Relaxed structures: Pm-3m ThRh3(111) on P-6m2 MoC(11-20)

1 cell of ThRh3(111) on 2 of MoC(11-20), with [1-10] along [0001]; the film is strained by +0.5% and −2.6% in the plane and +1.0% along its normal. The learned potential PET-MAD placed the film on the substrate, for up to three pairs of terminations. DFT then relaxed up to 6 Å on each side of the interface, with the rest of the substrate held and the rest of the film rigid, and the same atoms of each slab alone.

The interface (16 C, 16 Mo, 15 Rh and 5 Th atoms), relaxed in r2SCAN+rVV10:
52
Lattice="-5.6394 0 0 -2.8197 -5.0381 0 0 0 35.84" pbc="T T F"
Mo -5.64 -2.587 7.012
Mo -2.82 -2.587 7.012
C -7.05 -4.029 7.117
C -4.23 -4.029 7.117
Mo -5.639 -5.017 8.354
Mo -2.82 -5.017 8.354
C -4.232 -1.647 8.357
C -1.412 -1.647 8.357
C -7.051 -4.202 9.824
C -4.232 -4.202 9.824
Mo -5.64 -2.516 9.819
Mo -2.82 -2.516 9.819
Mo -5.638 -5.036 11.259
Mo -2.819 -5.036 11.259
C -4.232 -1.676 11.267
C -1.412 -1.676 11.267
C -7.05 -4.195 12.712
C -4.229 -4.195 12.712
Mo -5.64 -2.521 12.714
Mo -2.82 -2.517 12.721
Mo -5.64 -5.035 14.156
Mo -2.82 -5.035 14.159
C -4.228 -1.679 14.167
C -1.412 -1.68 14.166
C -7.068 -4.186 15.616
C -4.213 -4.184 15.618
Mo -5.641 -2.508 15.62
Mo -2.821 -2.504 15.642
Mo -5.641 -5.013 17.03
C -4.268 -1.582 16.995
C -1.375 -1.58 16.993
Mo -5.641 -0.012 17.04
Rh -5.641 -2.578 18.349
Rh -7.092 -4.799 19.294
Rh -4.191 -4.8 19.292
Th -2.82 -2.285 19.261
Th -5.633 -3.718 21.589
Rh -4.208 -1.257 21.635
Rh -1.413 -1.259 21.632
Rh -2.812 -3.824 21.675
Rh -7.033 -2.981 24.017
Rh -4.211 -2.982 24.017
Th -5.621 -0.463 24.017
Rh -2.802 -0.462 24.018
Rh -7.016 -4.644 26.369
Rh -4.232 -4.646 26.369
Rh -5.624 -2.163 26.378
Th -2.801 -2.14 26.383
Rh -1.362 -1.252 28.648
Rh -4.241 -1.249 28.645
Rh -2.804 -3.827 28.662
Th -5.62 -3.796 28.86

The strained slab of Pm-3m ThRh3(111) alone (15 Rh and 5 Th atoms), relaxed in r2SCAN+rVV10:
20
Lattice="-5.6394 0 0 -2.8197 -5.0381 0 0 0 23.04" pbc="T T F"
Th -2.841 -2.191 6.682
Rh -7.086 -4.726 6.882
Rh -4.229 -4.729 6.882
Rh -5.663 -2.163 6.87
Th -5.646 -3.846 9.142
Rh -2.825 -3.82 9.154
Rh -4.218 -1.338 9.152
Rh -1.439 -1.343 9.152
Rh -7.054 -3.001 11.521
Rh -4.231 -3.002 11.522
Th -5.642 -0.483 11.522
Rh -2.822 -0.482 11.522
Rh -7.036 -4.664 13.873
Rh -4.252 -4.666 13.873
Rh -5.645 -2.183 13.882
Th -2.822 -2.16 13.888
Rh -4.261 -1.269 16.15
Rh -2.825 -3.846 16.167
Rh -1.383 -1.272 16.153
Th -5.64 -3.815 16.364
